Relaxed surfaces of Ni7O8 (Fm-3m)

Miller indices refer to the conventional cell with roughly a = 8.3 Å. A slab's termination, or an adsorbate's site, needn't be the most stable one. Unless it was free, the lattice is the bulk crystal's, which may come from another functional.

A (100) slab (14 Ni and 16 O atoms), relaxed in r2SCAN+U with the first 8 atoms held:
30
Lattice="5.8642 0 0 0 5.8698 0 0 0 20.4026" pbc="T T F"
Ni 2.936 0.001 5.729
Ni 0.002 2.934 5.729
Ni 0.002 0 5.809
O 1.305 1.305 5.75
O 4.559 1.307 5.756
O 1.308 4.565 5.754
O 4.563 4.564 5.752
O 5.862 0 7.6
O 2.928 0 7.794
Ni 1.474 1.478 7.781
Ni 4.384 1.478 7.782
O 5.86 2.935 7.793
Ni 1.474 4.392 7.782
Ni 4.384 4.392 7.781
O 2.929 2.935 8.008
Ni 2.927 0 9.871
O 1.603 1.611 9.861
O 4.25 1.612 9.863
Ni 2.926 2.935 9.882
Ni 5.858 2.935 9.87
O 1.604 4.259 9.862
O 4.25 4.258 9.862
O 2.922 2.935 11.782
O 2.919 0 11.918
Ni 1.401 1.419 11.886
Ni 4.436 1.417 11.888
O 5.852 2.935 11.921
Ni 1.401 4.451 11.886
Ni 4.435 4.452 11.888
O 5.852 0 12.166

A (100) slab with H added as an adsorbate (1 H, 14 Ni and 16 O atoms, net moment 1 μB), relaxed in r2SCAN+U with the first 8 atoms held:
31
Lattice="5.8642 0 0 0 5.8698 0 0 0 20.4026" pbc="T T F"
O 5.858 0 5.729
O 2.924 0 5.979
Ni 1.407 1.424 6.003
Ni 4.439 1.415 6.012
O 5.85 2.936 5.976
Ni 4.433 4.449 6.002
Ni 1.4 4.453 6.012
O 2.92 2.935 6.122
Ni 2.933 0.007 8.026
O 1.608 1.616 8.037
O 4.255 1.616 8.035
Ni 0 2.94 8.026
Ni 2.928 2.937 8.019
O 1.608 4.265 8.036
O 4.251 4.259 8.031
O 2.933 2.939 9.897
O 2.947 0.014 10.127
Ni 1.45 1.455 10.095
Ni 4.422 1.475 10.123
O 0.007 2.954 10.128
Ni 1.471 4.43 10.118
Ni 4.397 4.403 10.076
O 5.842 5.847 10.218
Ni 0.053 0.057 12.19
Ni 2.951 0.153 12.156
O 1.376 1.373 12.187
O 4.604 1.376 12.203
Ni 0.165 2.957 12.153
O 4.435 4.459 12.214
O 1.368 4.607 12.205
H 3.867 3.858 12.718

A (100) slab with H added as an adsorbate (1 H, 14 Ni and 16 O atoms, net moment 3 μB), relaxed in r2SCAN+U with the first 8 atoms held:
31
Lattice="5.8642 0 0 0 5.8698 0 0 0 20.4026" pbc="T T F"
O 5.858 0 5.729
O 2.924 0 5.979
Ni 1.407 1.424 6.003
Ni 4.439 1.415 6.012
O 5.85 2.936 5.976
Ni 4.433 4.449 6.002
Ni 1.4 4.453 6.012
O 2.92 2.935 6.122
Ni 2.93 0.001 8.028
O 1.606 1.613 8.028
O 4.252 1.611 8.039
Ni 2.926 2.934 8.015
Ni 5.857 2.935 8.029
O 1.603 4.261 8.041
O 4.249 4.257 8.029
O 2.927 2.936 9.888
Ni 1.468 1.472 10.089
Ni 4.399 1.468 10.13
O 5.85 2.939 10.126
Ni 1.458 4.414 10.118
Ni 4.378 4.385 10.095
O 2.941 5.868 10.125
O 5.842 5.841 10.181
Ni 0.068 0.061 12.108
O 1.44 1.435 12.13
Ni 2.928 0.1 12.188
O 4.573 1.322 12.231
Ni 0.115 2.927 12.185
O 4.312 4.307 12.19
O 1.335 4.572 12.252
H 3.648 3.656 12.47

A (100) slab with H added as an adsorbate (1 H, 14 Ni and 16 O atoms, net moment 1 μB), relaxed in r2SCAN+U with the first 8 atoms held:
31
Lattice="5.8642 0 0 0 5.8698 0 0 0 20.4026" pbc="T T F"
Ni 2.936 0.001 5.729
Ni 0.002 2.934 5.729
Ni 0.002 0 5.809
O 1.305 1.305 5.75
O 4.559 1.307 5.756
O 1.308 4.565 5.754
O 4.563 4.564 5.752
O 5.862 0 7.6
O 2.927 0.002 7.812
Ni 1.486 1.49 7.769
Ni 4.373 1.488 7.774
O 5.861 2.936 7.811
Ni 1.483 4.383 7.77
Ni 4.374 4.383 7.772
O 2.927 2.937 7.867
O 1.586 1.588 9.909
O 4.268 1.591 9.909
Ni 2.929 2.932 9.869
Ni 5.862 2.933 9.864
O 1.589 4.275 9.909
O 4.273 4.272 9.909
Ni 2.924 5.863 9.865
Ni 1.498 1.498 11.902
Ni 4.357 1.487 11.907
Ni 1.492 4.359 11.899
Ni 4.353 4.358 11.904
O 5.858 2.926 12
O 2.925 5.862 12.002
O 2.926 2.926 12.105
O 5.857 5.86 12.34
H 0 5.86 13.306

A (100) slab with H added as an adsorbate (1 H, 14 Ni and 16 O atoms, net moment 0.1 μB), relaxed in r2SCAN+U with the first 8 atoms held:
31
Lattice="5.8642 0 0 0 5.8698 0 0 0 20.4026" pbc="T T F"
O 5.858 0 5.729
O 2.924 0 5.979
Ni 1.407 1.424 6.003
Ni 4.439 1.415 6.012
O 5.85 2.936 5.976
Ni 4.433 4.449 6.002
Ni 1.4 4.453 6.012
O 2.92 2.935 6.122
Ni 2.929 0.001 8.045
Ni 2.926 2.936 8.027
Ni 5.858 2.938 8.046
O 1.604 1.613 8.083
O 4.255 1.607 8.071
O 1.601 4.264 8.077
O 4.251 4.259 8.077
O 2.932 0.005 10.129
Ni 1.43 1.441 10.143
Ni 4.42 1.446 10.121
O 5.853 2.94 10.131
Ni 1.434 4.434 10.127
Ni 4.425 4.435 10.14
O 0.003 0 10.159
O 2.925 2.94 10.395
H 2.93 2.936 11.37
Ni 0.005 0.004 12.134
Ni 2.936 0.007 12.204
O 1.319 1.324 12.175
O 4.546 1.324 12.158
Ni 0.005 2.936 12.205
O 1.329 4.554 12.168
O 4.555 4.554 12.169

A (100) slab with H added as an adsorbate (1 H, 14 Ni and 16 O atoms, net moment 3 μB), relaxed in r2SCAN+U with the first 8 atoms held:
31
Lattice="5.8642 0 0 0 5.8698 0 0 0 20.4026" pbc="T T F"
Ni 2.936 0.001 5.729
Ni 0.002 2.934 5.729
Ni 0.002 0 5.809
O 1.305 1.305 5.75
O 4.559 1.307 5.756
O 1.308 4.565 5.754
O 4.563 4.564 5.752
O 5.862 0 7.6
Ni 1.476 1.48 7.779
Ni 4.383 1.477 7.78
O 5.859 2.935 7.807
Ni 1.476 4.389 7.78
Ni 4.383 4.391 7.778
O 2.929 5.869 7.814
O 2.925 2.935 7.879
Ni 2.927 2.935 9.826
O 1.572 1.565 9.92
O 4.3 1.562 9.916
Ni 5.856 2.933 9.871
O 1.552 4.305 9.917
O 4.282 4.304 9.921
Ni 2.922 5.868 9.877
Ni 1.362 1.388 11.904
Ni 4.46 1.388 11.894
Ni 1.359 4.48 11.894
Ni 4.458 4.478 11.908
O 2.913 0.001 11.964
O 5.849 2.932 11.973
O 5.845 0 12.268
O 2.919 2.932 12.32
H 2.921 2.926 13.285

A (100) slab with H added as an adsorbate (1 H, 14 Ni and 16 O atoms, net moment 1 μB), relaxed in r2SCAN+U with the first 8 atoms held:
31
Lattice="5.8642 0 0 0 5.8698 0 0 0 20.4026" pbc="T T F"
Ni 2.936 0.001 5.729
Ni 0.002 2.934 5.729
Ni 0.002 0 5.809
O 1.305 1.305 5.75
O 4.559 1.307 5.756
O 1.308 4.565 5.754
O 4.563 4.564 5.752
O 5.862 0 7.6
Ni 1.486 1.486 7.777
Ni 4.362 1.488 7.771
O 5.857 2.935 7.787
Ni 1.489 4.38 7.772
Ni 4.365 4.381 7.778
O 2.929 5.869 7.82
O 2.926 2.933 7.897
Ni 5.853 2.933 9.788
O 1.557 1.612 9.941
O 4.28 1.612 9.926
Ni 2.925 2.934 9.928
O 1.572 4.256 9.928
O 4.295 4.255 9.939
Ni 2.923 5.868 9.863
Ni 1.466 1.403 11.937
Ni 4.382 1.391 11.92
Ni 1.459 4.477 11.924
Ni 4.377 4.464 11.935
O 2.923 5.869 11.931
O 2.921 2.934 12.091
O 5.851 2.934 12.347
O 5.855 5.869 12.252
H 5.851 2.935 13.314

A (100) slab with H added as an adsorbate (1 H, 14 Ni and 16 O atoms, net moment 1 μB), relaxed in r2SCAN+U with the first 8 atoms held:
31
Lattice="5.8642 0 0 0 5.8698 0 0 0 20.4026" pbc="T T F"
O 5.858 0 5.729
O 2.924 0 5.979
Ni 1.407 1.424 6.003
Ni 4.439 1.415 6.012
O 5.85 2.936 5.976
Ni 4.433 4.449 6.002
Ni 1.4 4.453 6.012
O 2.92 2.935 6.122
Ni 2.926 0.002 8.024
O 1.605 1.613 8.036
O 4.251 1.61 8.034
Ni 2.927 2.933 8.019
Ni 5.856 2.936 8.025
O 1.604 4.258 8.029
O 4.247 4.256 8.036
O 2.931 2.933 9.9
O 2.921 0.003 10.118
Ni 4.417 1.447 10.094
Ni 1.444 1.462 10.114
O 5.857 2.944 10.12
Ni 1.469 4.399 10.078
Ni 4.399 4.419 10.119
O 0.029 5.842 10.214
Ni 2.94 0.139 12.145
Ni 5.732 2.93 12.149
Ni 5.82 0.045 12.195
O 1.273 1.358 12.213
O 4.504 1.365 12.167
O 1.399 4.473 12.222
O 4.504 4.597 12.212
H 1.934 3.937 12.826

A (100) slab with H added as an adsorbate (1 H, 14 Ni and 16 O atoms, net moment 1 μB), relaxed in r2SCAN+U with the first 8 atoms held:
31
Lattice="5.8642 0 0 0 5.8698 0 0 0 20.4026" pbc="T T F"
O 5.858 0 5.729
O 2.924 0 5.979
Ni 1.407 1.424 6.003
Ni 4.439 1.415 6.012
O 5.85 2.936 5.976
Ni 4.433 4.449 6.002
Ni 1.4 4.453 6.012
O 2.92 2.935 6.122
O 1.605 1.615 8.031
O 4.248 1.61 8.035
Ni 2.926 2.938 8.018
Ni 5.854 2.933 8.026
O 1.6 4.26 8.034
O 4.249 4.259 8.035
Ni 2.924 5.868 8.025
O 2.931 2.941 9.896
Ni 1.471 1.48 10.082
Ni 4.393 1.453 10.115
O 5.851 2.929 10.125
Ni 1.44 4.407 10.118
Ni 4.411 4.423 10.099
O 2.916 5.866 10.124
O 0.023 0.039 10.229
O 4.505 1.276 12.202
O 1.444 1.451 12.218
Ni 5.727 2.926 12.158
O 1.273 4.512 12.195
O 4.497 4.5 12.192
Ni 2.924 5.733 12.155
Ni 5.816 5.824 12.187
H 2.05 2.046 12.685

A (100) slab with H added as an adsorbate (1 H, 14 Ni and 16 O atoms, net moment 1 μB), relaxed in r2SCAN+U with the first 8 atoms held:
31
Lattice="5.8642 0 0 0 5.8698 0 0 0 20.4026" pbc="T T F"
O 5.858 0 5.729
O 2.924 0 5.979
Ni 1.407 1.424 6.003
Ni 4.439 1.415 6.012
O 5.85 2.936 5.976
Ni 4.433 4.449 6.002
Ni 1.4 4.453 6.012
O 2.92 2.935 6.122
O 1.605 1.613 8.029
O 4.248 1.612 8.036
Ni 2.928 2.936 8.018
Ni 5.856 2.933 8.025
O 1.603 4.257 8.036
O 4.251 4.259 8.032
Ni 2.926 5.867 8.024
O 2.932 2.938 9.898
Ni 1.469 1.471 10.075
Ni 4.399 1.45 10.119
O 5.857 2.925 10.123
Ni 1.443 4.405 10.114
Ni 4.418 4.425 10.093
O 2.92 5.867 10.12
O 0.03 0.029 10.21
Ni 5.725 2.938 12.149
Ni 2.933 5.727 12.146
O 4.506 1.279 12.203
O 1.415 1.405 12.219
O 1.273 4.509 12.204
O 4.502 4.512 12.174
Ni 5.822 5.829 12.192
H 1.959 1.969 12.786

A (100) slab (14 Ni and 16 O atoms), relaxed in r2SCAN+U with the first 8 atoms held:
30
Lattice="5.8642 0 0 0 5.8698 0 0 0 20.4026" pbc="T T F"
O 5.858 0 5.729
O 2.924 0 5.979
Ni 1.407 1.424 6.003
Ni 4.439 1.415 6.012
O 5.85 2.936 5.976
Ni 4.433 4.449 6.002
Ni 1.4 4.453 6.012
O 2.92 2.935 6.122
Ni 2.927 0 8.026
O 1.604 1.611 8.033
O 4.249 1.612 8.035
Ni 2.926 2.935 8.016
Ni 5.858 2.935 8.028
O 1.604 4.259 8.036
O 4.25 4.258 8.033
O 2.928 2.935 9.891
O 2.929 0 10.107
Ni 1.474 1.477 10.114
Ni 4.383 1.478 10.115
O 5.86 2.935 10.108
Ni 1.475 4.392 10.115
Ni 4.383 4.391 10.114
O 5.863 5.869 10.259
O 1.306 1.304 12.147
O 4.563 1.304 12.147
O 1.305 4.564 12.147
O 4.562 4.564 12.145
Ni 0.002 5.868 12.07
Ni 0.004 2.934 12.175
Ni 2.936 5.868 12.179
